Relaxed structures from a DFT study of the reaction P-O + H2O → P-OH + H-O of one molecule with one P-O bond in borophosphosilicate glass with three B and two P to 14 Si (modelled as Si28B6P4O75)

They can include metastable forms, forms that only their symmetry keeps from distorting, and reference structures, such as a clean host or a free molecule. Many lattices were held, and may come from another functional. Learned potentials proposed many of the starting structures, and made any amorphous part.

A cell of the film with the gas or its products, at a minimum along the reaction's path (6 B, 2 H, 76 O, 4 P and 28 Si atoms), relaxed in r2SCAN+rVV10:
116
Lattice="11.5217 0.0742 -0.0318 0.0749 11.6752 -0.374 -0.0308 -0.3733 11.58" pbc="T T T"
O 3.956 4.992 0.261
Si 8.34 8.021 0.306
O 3.882 10.137 0.325
O 6.393 10.972 0.278
Si 0.427 0.478 0.436
Si 7.217 0.626 0.369
O 1.945 3.207 0.401
Si 3.537 3.445 0.422
O 1.944 6.45 0.383
P 3.532 6.48 0.534
O 9.049 9.44 0.57
O 11.173 11.014 0.66
O 8.698 0.388 0.96
O 6.513 1.87 1.15
Si 9.634 10.817 1.146
Si 5.109 10.665 1.219
O 9.315 5.035 1.255
B 1.003 2.942 1.367
O 0.498 1.684 1.499
O 8.044 7.312 1.743
O 4.117 2.917 1.822
O 3.743 6.76 2.006
Si 5.285 1.896 2.215
O 0.588 3.901 2.235
O 4.646 0.413 2.293
Si 8.618 5.931 2.4
O 5.512 9.638 2.416
O 9.584 10.846 2.757
O 7.378 5.144 3.069
H 3.242 8.379 3.322
O 2.504 5.096 3.473
O 9.791 6.285 3.454
O 5.118 5.493 3.627
O 5.8 2.396 3.661
Si 1.274 4.113 3.687
Si 3.66 6.229 3.688
B 6.409 5.793 3.806
B 5.383 9.834 3.774
O 3.37 7.816 4.095
Si 10.422 11.156 4.097
O 0.021 0.445 4.172
O 1.69 2.617 4.201
O 4.32 10.576 4.209
O 0.19 4.76 4.702
O 6.806 6.786 4.661
O 6.307 9.37 4.654
O 11.003 9.744 4.661
Si 10.457 5.833 4.841
Si 1.083 1.345 5.001
P 5.867 2.146 5.191
O 8.726 8.529 5.208
O 7.01 1.069 5.279
Si 7.155 8.182 5.333
O 2.241 0.338 5.493
O 3.547 5.966 5.532
O 11.036 7.22 5.509
O 9.377 0.068 5.622
O 4.579 1.349 5.554
Si 10.273 8.664 5.617
Si 3.777 -0.066 5.716
O 9.327 5.13 5.745
O 6.059 3.346 5.991
H 1.301 7.445 6.132
Si 8.31 1.072 6.286
O 0.272 1.937 6.267
O 8.887 2.565 6.323
O 2.072 7.784 6.639
P 3.341 6.894 6.687
O 4.072 10.955 6.797
Si 9.201 4.026 6.929
O 4.495 7.874 6.946
O 6.853 8.067 6.93
O 10.434 9.113 7.147
O 1.8 3.792 7.338
Si 0.434 2.946 7.5
O 10.692 4.002 7.611
O 7.776 0.457 7.664
B 5.73 7.846 7.653
O 8.063 4.546 7.927
O 3.22 6.016 7.951
O 11.129 11.448 8.137
Si 4.739 11.232 8.243
Si 2.778 4.515 8.404
O 6.191 10.507 8.386
Si 10.383 10.006 8.464
O 4.929 1.15 8.648
O 4.096 3.658 8.601
Si 7.6 11.301 8.642
O 0.559 1.958 8.832
O 8.856 10.293 8.917
O 9.573 1.78 8.998
O 5.708 7.644 8.967
P 10.861 1.151 9.251
Si 4.972 2.566 9.4
Si 7.479 4.381 9.422
O 3.76 10.688 9.398
O 6.466 3.132 9.547
O 11.244 9.284 9.609
O 1.924 4.712 9.743
O 6.691 5.711 9.876
O 0.563 7.02 9.879
B 0.778 8.369 9.908
B 6.431 7.049 9.972
O 2.012 8.856 10.212
O 7.284 0.503 10.361
O 8.765 4.165 10.373
Si 2.907 10.127 10.646
O 11.095 0.827 10.736
Si 1.018 5.678 10.658
O 4.239 2.274 10.816
O 6.995 7.822 10.959
O 11.246 4.892 11.05
O 9.351 6.668 11.108
O 1.913 11.311 11.142
O 4.181 6.98 11.161
Si 9.667 5.085 11.323

A cell of the film after the reaction (6 B, 2 H, 76 O, 4 P and 28 Si atoms), relaxed in r2SCAN+rVV10:
116
Lattice="11.5217 0.0742 -0.0318 0.0749 11.6752 -0.374 -0.0308 -0.3733 11.58" pbc="T T T"
Si 8.369 7.998 0.343
O 3.868 10.142 0.333
O 6.384 10.956 0.287
Si 0.411 0.489 0.444
Si 7.213 0.608 0.381
O 1.935 3.221 0.407
Si 3.526 3.468 0.44
O 3.942 5.021 0.368
O 1.913 6.459 0.416
P 3.499 6.512 0.567
O 9.078 9.417 0.595
O 11.177 11.019 0.682
O 8.689 0.363 0.981
O 6.507 1.853 1.158
O 9.269 4.978 1.23
Si 5.102 10.651 1.229
Si 9.641 10.804 1.17
B 0.99 2.961 1.371
O 0.462 1.712 1.489
O 4.103 2.883 1.818
O 8.077 7.289 1.777
O 3.686 6.852 2.035
Si 5.28 1.88 2.223
O 4.654 0.394 2.324
O 0.593 3.915 2.253
Si 8.626 5.883 2.401
O 5.497 9.618 2.425
O 9.593 10.827 2.781
O 7.372 5.139 3.091
H 2.968 8.36 3.311
O 9.833 6.198 3.419
O 2.54 5.059 3.49
O 5.125 5.625 3.576
O 5.793 2.403 3.664
Si 1.285 4.103 3.705
Si 3.624 6.255 3.693
B 6.425 5.834 3.815
B 5.353 9.805 3.781
O 3.091 7.808 4.094
Si 10.433 11.143 4.119
O 0.016 0.447 4.181
O 1.701 2.6 4.201
O 4.273 10.526 4.22
O 0.218 4.746 4.733
O 6.855 6.77 4.718
O 6.259 9.33 4.673
O 11.052 9.746 4.687
Si 10.464 5.803 4.841
Si 1.081 1.341 5.011
O 8.738 8.604 5.126
P 5.867 2.124 5.188
O 7.017 1.056 5.262
Si 7.196 8.198 5.335
O 2.23 0.325 5.508
O 4.584 1.309 5.533
O 3.639 5.996 5.52
O 10.965 7.197 5.501
O 9.381 0.05 5.642
H 2.188 8.131 5.575
Si 10.279 8.653 5.609
Si 3.765 -0.087 5.719
O 9.323 5.079 5.715
O 6.042 3.314 6.008
Si 8.304 1.052 6.291
O 0.276 1.943 6.274
O 8.877 2.543 6.339
O 2.215 7.865 6.532
P 3.427 6.913 6.686
O 4.064 10.943 6.804
Si 9.19 4.012 6.923
O 4.652 7.802 6.946
O 6.98 8.112 6.952
O 10.385 9.101 7.145
O 1.789 3.796 7.37
Si 0.422 2.947 7.513
O 10.674 3.992 7.622
O 7.741 0.443 7.66
B 5.864 7.837 7.668
O 8.048 4.554 7.909
O 3.145 6.075 7.938
O 11.117 11.432 8.128
Si 4.713 11.248 8.255
Si 2.765 4.552 8.41
O 6.162 10.526 8.414
Si 10.358 9.994 8.458
O 4.873 1.174 8.648
O 4.113 3.729 8.584
Si 7.583 11.303 8.652
O 0.538 1.948 8.838
O 8.837 10.294 8.924
O 9.551 1.75 8.992
O 5.818 7.636 8.98
P 10.844 1.131 9.246
Si 4.956 2.603 9.381
Si 7.491 4.365 9.412
O 3.73 10.701 9.407
O 6.467 3.122 9.521
O 11.215 9.279 9.61
O 1.947 4.742 9.77
O 6.723 5.686 9.925
O 0.546 7.023 9.906
B 0.752 8.374 9.922
B 6.49 7.029 10.006
O 1.981 8.874 10.232
O 8.796 4.137 10.333
O 7.28 0.502 10.376
O 11.074 0.802 10.731
Si 1.007 5.683 10.68
Si 2.885 10.14 10.661
O 4.225 2.348 10.803
O 7.013 7.799 11.013
O 11.25 4.87 11.061
O 9.361 6.64 11.126
O 4.143 6.985 11.167
Si 9.665 5.052 11.318
O 1.832 -0.344 11.543

A cell of the film with the gas or its products, at a minimum along the reaction's path (6 B, 2 H, 76 O, 4 P and 28 Si atoms), relaxed in r2SCAN+rVV10:
116
Lattice="11.6022 -0.2262 0.2442 -0.2275 11.764 -0.137 0.246 -0.1383 11.7051" pbc="T T T"
O 0.844 9.868 -0.062
Si 5.683 8.564 0.106
B 4.687 1.066 0.157
O 8.604 1.39 0.472
O 4.791 9.819 0.545
O 2.434 3.667 0.594
O 5.029 7.154 0.575
O 8.349 10.626 0.688
Si 9.589 0.138 0.818
Si 10.217 5.227 0.918
O 7.116 8.636 0.858
O 9.734 3.693 0.968
O 2.164 8.006 1.094
P 1.548 9.329 1.224
O 0.084 5.641 1.304
O 4.618 0.583 1.437
B 7.864 9.631 1.448
O 2.505 10.493 1.639
Si 4.117 10.786 1.622
O 9.167 6.141 1.727
O 4.341 4.859 1.808
O 6.817 5.625 1.757
Si 5.284 6.172 1.842
P 2.933 4.185 1.853
O 10.509 0.348 2.092
B 0.899 5.991 2.33
B 7.922 6.248 2.263
O 0.412 9.393 2.293
O 2.062 5.279 2.59
O 8.097 9.578 2.796
O 3.132 3.076 2.942
H 10.249 0.08 3.011
O 4.8 10.494 3.049
O 4.999 6.957 3.223
O 0.56 6.923 3.274
O 7.767 7.028 3.372
Si 0.007 8.415 3.549
Si 8.457 8.412 3.842
O 10.03 8.185 3.92
O 9.544 11.441 4.274
O 5.132 2.032 4.383
Si 3.636 2.655 4.424
O 7.388 0.656 4.518
Si 4.396 10.248 4.587
O 2.799 10.29 4.655
Si 4.887 7.215 4.81
O 0.585 9.017 4.906
O 2.67 1.487 4.974
O 4.907 8.81 5.084
P 8.786 0.436 5.179
Si 6.004 1.059 5.327
O 0.121 1.938 5.299
O 3.498 6.569 5.317
O 7.851 8.672 5.33
O 3.629 3.951 5.382
O 10.627 4.173 5.433
O 9.163 1.927 5.491
O 1.271 5.056 5.477
O 5.025 11.425 5.507
O 6.148 6.641 5.678
Si 1.598 9.974 5.683
B 11.556 5.105 5.827
Si 2.817 5.241 5.926
Si 1.415 1.234 5.96
Si 10.524 2.666 6.015
O 0.969 11.416 6.078
Si 7.376 7.479 6.338
O 11.159 6.319 6.351
O 8.265 11.503 6.417
H 8.675 10.624 6.517
O 8.67 6.473 6.594
O 6.391 1.822 6.692
O 2.165 9.151 6.949
P 10.029 6.973 7.221
O 1.647 2.017 7.343
O 10.146 8.423 7.311
O 2.893 5.306 7.521
O 10.421 2.833 7.618
O 6.949 8.062 7.776
O 4.382 8.228 8.105
Si 6.754 1.637 8.259
Si 3.096 9.177 8.261
O 8.322 1.53 8.53
O 3.551 10.698 8.496
O 10.124 6.21 8.589
O 10.713 0.486 8.748
O 6.024 0.297 8.809
O 3.732 1.555 8.786
Si 9.86 1.865 8.791
Si 5.753 7.756 8.819
Si 2.207 2.084 8.855
Si 2.365 5.148 9.039
O 6.23 2.905 9.112
O 0.963 5.919 9.183
O 5.703 6.18 9.177
O 0.389 10.44 9.202
Si 4.48 0.212 9.28
O 2.131 3.594 9.355
O 2.251 8.643 9.531
O 1.338 1.141 9.831
Si 11.669 -0.075 9.935
Si 11.154 6.301 9.87
B 4.85 5.506 10.016
O 3.504 5.76 9.995
Si 0.856 9.201 10.11
O 10.037 2.599 10.215
O 6.035 8.533 10.205
O 11.339 7.827 10.35
Si 6.24 3.244 10.701
O 4.377 0.135 10.89
O 5.357 4.569 10.857
O 10.465 5.505 11.066
O 7.754 3.453 11.215
O 10.837 -0.188 11.281
O 5.58 2.083 11.602
Si 9.141 2.713 11.576

A cell of the film after the reaction (6 B, 2 H, 76 O, 4 P and 28 Si atoms), relaxed in r2SCAN+rVV10:
116
Lattice="11.6022 -0.2262 0.2442 -0.2275 11.764 -0.137 0.246 -0.1383 11.7051" pbc="T T T"
O 0.847 9.883 -0.066
Si 5.679 8.554 0.111
B 4.695 1.061 0.155
O 8.594 1.393 0.464
O 4.784 9.809 0.546
O 2.442 3.654 0.6
O 5.028 7.142 0.579
O 8.311 10.632 0.687
Si 9.567 0.129 0.802
Si 10.217 5.227 0.919
O 7.109 8.626 0.872
O 9.734 3.692 0.961
O 2.16 8.012 1.081
P 1.546 9.335 1.219
O 0.088 5.636 1.299
O 4.627 0.579 1.436
B 7.853 9.627 1.452
O 2.505 10.496 1.643
Si 4.118 10.783 1.622
O 9.172 6.136 1.741
O 4.349 4.845 1.814
O 6.822 5.62 1.763
Si 5.287 6.162 1.847
P 2.937 4.179 1.857
O 10.506 0.324 2.064
B 0.904 5.99 2.323
B 7.925 6.245 2.272
O 0.408 9.393 2.286
O 2.069 5.283 2.582
O 8.107 9.575 2.796
H 10.25 0.071 2.989
O 3.125 3.077 2.955
O 4.804 10.49 3.047
O 5 6.948 3.227
O 0.563 6.923 3.266
O 7.768 7.027 3.378
Si 0.011 8.414 3.545
Si 8.462 8.41 3.845
O 10.034 8.182 3.927
O 9.552 11.451 4.263
O 5.131 2.031 4.385
Si 3.637 2.656 4.435
O 7.393 0.662 4.509
Si 4.402 10.248 4.587
O 2.807 10.297 4.659
Si 4.891 7.212 4.813
O 0.596 9.016 4.898
O 2.672 1.49 4.992
O 4.912 8.808 5.082
P 8.793 0.444 5.168
Si 6.011 1.059 5.323
O 0.123 1.942 5.306
O 3.503 6.569 5.324
O 7.854 8.675 5.333
O 3.634 3.952 5.394
O 10.63 4.179 5.432
O 9.166 1.937 5.48
O 1.275 5.058 5.47
O 5.039 11.422 5.504
O 6.153 6.641 5.682
Si 1.602 9.975 5.681
B 11.561 5.109 5.825
Si 2.818 5.243 5.931
Si 1.412 1.233 5.971
Si 10.524 2.673 6.014
O 0.966 11.414 6.077
Si 7.38 7.481 6.341
O 11.167 6.321 6.356
O 8.275 11.512 6.407
H 8.683 10.632 6.506
O 8.676 6.477 6.595
O 6.399 1.823 6.687
O 2.169 9.149 6.946
P 10.035 6.978 7.222
O 10.155 8.428 7.309
O 1.637 2.009 7.359
O 2.88 5.312 7.526
O 10.41 2.84 7.616
O 6.953 8.06 7.78
O 4.386 8.233 8.111
Si 6.753 1.637 8.255
Si 3.097 9.178 8.261
O 8.319 1.524 8.535
O 3.547 10.702 8.494
O 10.126 6.219 8.592
O 10.716 0.489 8.734
O 6.016 0.3 8.802
O 3.72 1.558 8.806
Si 9.858 1.864 8.786
Si 5.756 7.753 8.822
Si 2.194 2.085 8.871
Si 2.358 5.152 9.046
O 6.23 2.906 9.106
O 0.96 5.927 9.2
O 5.701 6.176 9.176
O 0.395 10.446 9.194
Si 4.475 0.213 9.282
O 2.119 3.599 9.362
O 2.25 8.644 9.529
O 1.319 1.149 9.85
Si 11.658 -0.076 9.928
Si 11.15 6.311 9.877
B 4.848 5.503 10.016
O 3.503 5.761 9.997
Si 0.857 9.209 10.108
O 10.039 2.597 10.211
O 6.04 8.523 10.211
O 11.335 7.838 10.355
Si 6.241 3.243 10.696
O 4.382 0.127 10.892
O 5.353 4.563 10.855
O 10.455 5.516 11.07
O 7.755 3.46 11.207
O 10.799 -0.211 11.255
O 5.588 2.076 11.596
Si 9.14 2.715 11.569

A cell of the film with the gas or its products, at a minimum along the reaction's path (6 B, 2 H, 76 O, 4 P and 28 Si atoms), relaxed in r2SCAN+rVV10:
116
Lattice="11.5217 0.0742 -0.0318 0.0749 11.6752 -0.374 -0.0308 -0.3733 11.58" pbc="T T T"
O 4.141 7.353 0.004
O 4.387 9.976 -0.009
Si 8.44 8.272 0.107
O 2.356 11.413 0.14
O 1.737 3.313 0.164
O 9.193 9.676 0.25
O 1.736 6.54 0.317
Si 7.327 0.677 0.387
Si 3.315 3.491 0.355
O 6.735 10.948 0.498
Si 0.843 0.41 0.672
O 10.835 3.194 0.67
O 11.312 11.104 0.737
O 3.667 5.028 0.781
P 3.245 6.517 0.782
O 8.867 0.611 0.886
O 9.408 5.321 0.933
H 10.316 3.959 1.005
Si 9.732 10.968 1.042
O 6.47 1.871 1.085
B 0.773 3.02 1.217
Si 5.312 10.545 1.171
O 0.901 1.657 1.649
O 3.949 2.667 1.592
O 8.318 7.606 1.589
Si 5.187 1.787 2.088
O 4.681 0.26 2.193
Si 8.769 6.163 2.18
O 0.812 3.993 2.261
O 3.131 6.859 2.321
O 5.505 9.536 2.43
O 9.467 10.815 2.629
O 7.46 5.398 2.742
O 9.941 6.297 3.271
O 5.217 5.636 3.373
O 5.692 2.302 3.552
Si 3.683 6.015 3.622
B 6.52 5.97 3.57
Si 1.353 3.999 3.759
B 5.286 9.771 3.769
O 2.81 4.702 3.867
Si 10.238 11.117 4.013
O 11.315 0.532 4.095
O 4.15 10.413 4.183
O 1.555 2.5 4.316
O 6.928 6.888 4.483
O 10.889 9.74 4.57
O 0.3 4.853 4.658
Si 10.51 5.859 4.719
O 6.196 9.382 4.701
O 3.49 7.003 4.933
Si 0.901 1.218 5.018
P 5.647 2.025 5.089
O 6.745 0.907 5.33
O 4.308 1.264 5.302
Si 7.11 8.224 5.345
O 8.657 8.645 5.317
Si 3.657 11.511 5.251
O 2.017 0.129 5.43
O 9.147 -0.001 5.518
O 9.339 5.046 5.474
O 10.89 7.226 5.508
Si 10.236 8.698 5.622
O 5.836 3.199 5.919
O 8.683 2.563 6.065
Si 8.143 1.058 6.196
O 0.129 1.767 6.332
O 5.192 5.77 6.4
P 4.032 6.649 6.374
Si 9.043 4.014 6.677
O 3.943 11.073 6.774
O 6.741 8.092 6.923
O 4.331 8.047 7.019
O 10.518 9.259 7.107
O 2.796 6.078 7.153
O 1.527 3.826 7.255
Si 0.245 2.891 7.465
O 10.421 3.831 7.537
O 7.916 4.648 7.62
B 5.603 8.058 7.66
O 7.926 0.691 7.752
Si 2.615 4.71 8.046
O 3.959 3.88 8.241
O 6.129 10.739 8.198
Si 10.334 10.133 8.424
Si 4.589 -0.21 8.541
O 10.814 0.003 8.55
O 4.827 1.387 8.539
Si 7.57 11.387 8.596
O 8.761 10.279 8.807
O 0.499 2.066 8.862
O 5.608 8.042 9.01
Si 7.356 4.64 9.131
Si 4.814 2.873 9.169
O 6.311 3.436 9.347
O 3.752 10.994 9.413
O 2.057 5.12 9.5
P 11.109 1.137 9.581
O 6.681 6.035 9.556
O 11.312 9.551 9.558
O 0.575 7.289 9.766
B 0.845 8.62 9.812
B 6.425 7.34 9.857
O 9.893 1.754 10.144
O 8.658 4.423 10.082
O 2.115 9.04 10.074
O 7.244 0.487 10.365
Si 1.011 5.896 10.435
O 4.087 2.745 10.602
O 11.193 5.089 10.582
O 0.506 0.466 10.682
Si 3.147 10.142 10.656
O 9.346 6.924 10.782
Si 9.642 5.346 10.939
O 6.988 7.988 10.926
H 10.388 2.405 11.406

A cell of the film with the gas or its products, at a minimum along the reaction's path (6 B, 2 H, 76 O, 4 P and 28 Si atoms), relaxed in r2SCAN+rVV10:
116
Lattice="11.5217 0.0742 -0.0318 0.0749 11.6752 -0.374 -0.0308 -0.3733 11.58" pbc="T T T"
O 4.325 10.268 -0.069
Si 8.455 8.274 0.167
O 2.18 0.08 0.261
H 9.826 2.567 0.298
O 2.037 3.208 0.276
Si 3.586 3.684 0.377
O 9.189 9.689 0.36
O 6.742 11.102 0.413
Si 0.676 0.525 0.508
Si 7.456 0.794 0.451
O 1.73 6.723 0.475
O 3.738 5.286 0.561
O 11.369 11.098 0.714
O 4.069 7.747 0.782
O 9.121 5.215 0.871
O 8.974 0.64 1.043
P 3.175 6.647 1.079
Si 5.305 10.767 1.093
Si 9.815 10.937 1.145
O 6.684 2.022 1.191
B 1.276 2.964 1.394
O 0.597 1.787 1.522
O 8.252 7.59 1.63
O 4.233 3.04 1.7
O 4.721 0.513 2.106
Si 5.363 1.995 2.142
Si 8.66 6.101 2.147
O 5.54 9.765 2.336
O 1.257 3.882 2.385
O 2.855 6.454 2.608
O 9.695 10.738 2.731
O 7.362 5.441 2.847
O 9.941 6.152 3.128
O 5.109 5.412 3.469
O 5.794 2.437 3.64
B 6.36 5.944 3.626
B 5.344 9.931 3.68
Si 3.619 5.801 3.896
Si 1.405 3.814 3.996
O 4.196 10.533 4.129
Si 10.232 10.973 4.241
O 2.813 4.504 4.382
O 1.468 2.301 4.506
O 6.533 6.967 4.491
O 11.292 0.435 4.573
O 0.171 4.622 4.614
Si 10.42 5.68 4.592
O 6.292 9.533 4.569
O 10.842 9.596 4.832
O 3.523 6.905 5.107
O 8.625 8.362 5.093
O 8.996 11.501 5.13
P 5.618 2.104 5.153
O 9.183 4.876 5.245
Si 7.038 8.282 5.248
O 4.237 1.385 5.254
O 6.639 0.927 5.362
Si 0.926 1.099 5.431
O 10.854 6.992 5.425
Si 3.7 -0.115 5.669
O 2.106 0.047 5.74
Si 10.128 8.411 5.676
O 5.804 3.24 6.036
O 8.702 2.43 6.098
Si 8.047 0.965 6.212
Si 9.002 3.953 6.556
P 4.066 6.714 6.572
O 5.238 5.859 6.719
O 4.369 11.109 6.715
O 0.366 1.741 6.811
O 6.749 8.312 6.851
O 4.356 8.177 7.043
O 10.14 8.653 7.27
O 10.855 11.127 7.303
O 1.512 4.018 7.418
O 10.42 3.957 7.354
O 2.834 6.227 7.406
O 7.909 4.674 7.473
B 5.654 8.188 7.639
O 7.723 0.596 7.726
Si 0.241 3.08 7.687
H 10.521 0.345 7.986
Si 2.627 4.832 8.244
Si 10.289 9.94 8.239
O 3.947 3.952 8.379
Si 4.703 -0.131 8.589
O 4.892 1.474 8.56
O 6.165 10.811 8.625
O 8.832 10.329 8.88
O 9.768 1.471 9.036
Si 7.469 4.729 9.016
O 5.7 8.099 8.982
Si 7.59 -0.225 9.102
Si 4.93 2.959 9.177
O 3.622 11.091 9.245
O 0.328 2.705 9.306
O 6.417 3.541 9.293
O 11.369 9.614 9.406
O 6.846 6.128 9.501
O 2.095 5.209 9.717
B 6.554 7.421 9.807
B 0.845 8.691 9.807
O 8.834 4.511 9.869
O 0.574 7.356 9.856
P 10.804 1.88 9.992
O 2.101 9.117 10.15
O 7.525 0.694 10.449
O 0.05 0.599 10.62
Si 1.016 6.011 10.604
Si 3.076 10.336 10.563
O 4.349 2.808 10.682
O 11.248 5.167 10.834
O 9.38 6.92 10.881
O 7.041 8.054 10.918
Si 9.645 5.317 10.998
O 10.331 2.7 11.24

A cell of the film after the reaction (6 B, 2 H, 76 O, 4 P and 28 Si atoms), relaxed in r2SCAN+rVV10:
116
Lattice="11.5217 0.0742 -0.0318 0.0749 11.6752 -0.374 -0.0308 -0.3733 11.58" pbc="T T T"
O 4.248 10.298 -0.021
O 2.106 0.12 0.237
O 2.022 3.269 0.246
Si 8.429 8.308 0.184
O 6.671 11.161 0.319
Si 3.578 3.713 0.369
O 9.152 9.719 0.385
Si 0.599 0.567 0.494
Si 7.455 0.836 0.455
O 3.769 5.315 0.535
O 1.735 6.708 0.458
O 11.317 11.147 0.745
O 4.053 7.777 0.799
O 9.162 5.264 0.883
P 3.178 6.657 1.074
Si 5.284 10.814 1.081
O 8.888 0.627 1.181
O 6.644 2.069 1.152
Si 9.774 10.952 1.206
B 1.252 3.014 1.357
O 0.541 1.861 1.461
O 8.255 7.604 1.64
O 4.199 3.069 1.705
O 4.709 0.551 2.12
Si 5.346 2.034 2.132
Si 8.676 6.123 2.17
O 5.589 9.819 2.32
O 1.262 3.915 2.367
O 2.854 6.439 2.598
O 9.7 10.676 2.785
O 7.375 5.453 2.851
O 9.953 6.172 3.155
O 5.118 5.417 3.461
O 5.79 2.48 3.626
B 6.366 5.955 3.625
B 5.411 9.967 3.667
Si 3.623 5.793 3.887
Si 1.415 3.802 3.973
O 4.267 10.555 4.145
Si 10.278 10.933 4.273
O 1.495 2.277 4.447
O 2.819 4.495 4.375
O 11.366 0.364 4.546
O 6.529 6.982 4.487
O 6.374 9.554 4.537
O 0.173 4.585 4.614
Si 10.437 5.664 4.607
O 10.875 9.553 4.868
P 5.69 2.115 5.136
O 3.525 6.895 5.099
O 8.654 8.319 5.12
Si 7.063 8.287 5.244
O 9.083 11.501 5.199
O 6.73 0.941 5.275
O 4.316 1.396 5.297
O 9.188 4.872 5.255
Si 0.973 1.081 5.393
O 10.887 6.956 5.46
Si 3.768 -0.104 5.693
Si 10.155 8.373 5.709
O 2.174 0.07 5.751
O 5.915 3.233 6.035
O 8.742 2.431 6.134
Si 8.084 0.967 6.215
Si 9.032 3.956 6.574
P 4.07 6.706 6.563
O 0.364 1.738 6.744
O 5.247 5.856 6.709
O 4.422 11.099 6.741
O 6.743 8.334 6.842
O 4.352 8.169 7.036
O 10.152 8.612 7.304
O 10.974 11.048 7.303
O 1.554 3.974 7.395
O 10.459 3.977 7.357
O 2.841 6.213 7.398
O 7.958 4.688 7.512
B 5.65 8.196 7.628
O 7.65 0.595 7.704
Si 0.264 3.056 7.656
H 10.622 0.287 7.89
Si 2.641 4.812 8.228
Si 10.311 9.92 8.247
O 3.98 3.963 8.375
Si 4.719 -0.129 8.625
O 4.897 1.478 8.576
O 6.178 10.839 8.709
O 9.801 1.435 8.835
O 8.849 10.354 8.838
Si 7.461 4.744 9.031
O 5.702 8.112 8.974
Si 7.609 -0.196 9.108
Si 4.938 2.96 9.187
O 0.339 2.647 9.264
O 6.432 3.541 9.307
O 3.616 11.102 9.261
O 6.848 6.144 9.508
O 11.332 9.587 9.463
O 2.091 5.174 9.699
O 0.599 7.34 9.831
B 6.542 7.438 9.812
B 0.837 8.683 9.822
P 10.75 1.831 9.887
O 8.804 4.513 9.948
O 2.085 9.13 10.157
O 7.627 0.735 10.453
O -0.022 0.593 10.59
Si 1.03 5.997 10.584
Si 3.03 10.369 10.578
O 4.354 2.818 10.689
H 9.264 3.002 10.817
O 11.238 5.174 10.814
O 9.371 6.982 10.87
O 7.013 8.059 10.935
Si 9.653 5.399 11.015
O 10.09 2.552 11.098

A cell of the film with the gas or its products, at a minimum along the reaction's path (6 B, 2 H, 76 O, 4 P and 28 Si atoms), relaxed in r2SCAN+rVV10:
116
Lattice="11.5217 0.0742 -0.0318 0.0749 11.6752 -0.374 -0.0308 -0.3733 11.58" pbc="T T T"
O 6.115 11.203 0.084
O 3.574 10.552 0.242
O 1.998 3.336 0.272
Si 8.347 8.07 0.254
Si 0.116 0.773 0.439
Si 7.097 0.76 0.357
Si 3.553 3.755 0.47
O 9.054 9.51 0.489
O 1.593 6.559 0.582
O 3.747 5.367 0.684
O 3.779 7.851 0.697
O 11.01 11.305 0.808
O 6.433 2.035 1.132
O 9.292 5.049 1.133
P 3.041 6.667 1.147
Si 4.883 10.913 1.089
O 8.45 0.395 1.15
Si 9.496 10.862 1.227
B 1.139 3.151 1.331
O 0.327 2.061 1.398
O 8.186 7.394 1.735
O 4.088 3.121 1.844
Si 5.242 2.074 2.231
O 5.288 9.785 2.155
O 4.562 0.607 2.323
O 1.172 4.074 2.337
Si 8.701 5.971 2.325
O 2.88 6.645 2.696
O 9.47 10.704 2.833
O 7.407 5.263 3.007
O 9.928 6.203 3.349
O 5.128 5.554 3.504
B 5.454 9.891 3.505
O 5.777 2.553 3.684
B 6.432 5.934 3.691
Si 1.412 3.929 3.932
Si 3.654 5.941 3.98
O 6.666 9.559 4.022
O 11.344 0.454 4.239
O 1.57 2.361 4.246
Si 10.283 11.026 4.186
O 4.408 10.306 4.287
O 2.804 4.638 4.357
O 6.713 7.004 4.469
O 0.212 4.654 4.714
O 11.006 9.681 4.749
Si 10.477 5.747 4.793
Si 7.185 8.422 5.034
O 6.905 0.933 5.12
Si 1.01 1.103 5.08
O 4.434 1.208 5.241
P 5.763 2.017 5.151
O 8.776 8.464 5.156
Si 3.817 11.454 5.235
O 2.172 0.018 5.345
O 3.605 6.989 5.256
O 9.274 4.977 5.529
O 10.969 7.095 5.565
O 9.213 -0.103 5.721
Si 10.29 8.561 5.679
Si 8.134 0.989 6.233
O 8.758 2.467 6.173
O 5.916 3.022 6.186
O 0.411 1.691 6.458
O 6.558 8.72 6.477
O 5.323 5.682 6.587
P 4.189 6.587 6.683
Si 9.117 3.932 6.758
O 4.06 11.069 6.772
O 10.378 9.058 7.213
O 10.605 3.873 7.432
O 4.548 7.916 7.445
O 1.675 3.748 7.537
O 2.924 6.067 7.46
O 7.445 0.493 7.596
Si 0.356 2.842 7.575
B 5.989 8.147 7.56
O 8.061 4.588 7.754
O 11.013 11.442 8.248
Si 2.689 4.701 8.339
O 4.067 3.944 8.533
Si 10.195 10.015 8.48
Si 4.464 -0.242 8.64
O 5.955 10.711 8.597
Si 7.431 11.421 8.647
O 4.627 1.357 8.746
O 6.658 7.851 8.656
O 9.36 1.73 8.759
O 8.653 10.351 8.796
O 0.334 1.989 8.998
Si 7.464 4.472 9.247
P 10.605 1.167 9.26
Si 4.932 2.834 9.309
O 6.484 3.185 9.304
O 3.413 10.885 9.281
H 4.354 7.719 9.375
O 10.956 9.347 9.731
O 2.058 5.118 9.77
O 6.685 5.752 9.786
B 6.385 7.139 9.881
O 0.434 7.165 9.976
B 0.549 8.519 9.998
O 4.813 7.225 10.074
O 8.754 4.207 10.207
O 1.774 9.071 10.248
O 7.34 0.653 10.374
Si 2.572 10.442 10.573
Si 0.924 5.813 10.678
O 10.597 0.955 10.794
O 4.389 2.851 10.841
O 11.212 4.89 10.9
O 9.346 6.709 11.034
H 4.414 7.398 11.019
O 6.943 7.805 11.03
Si 9.62 5.114 11.192
O 1.469 -0.058 11.353
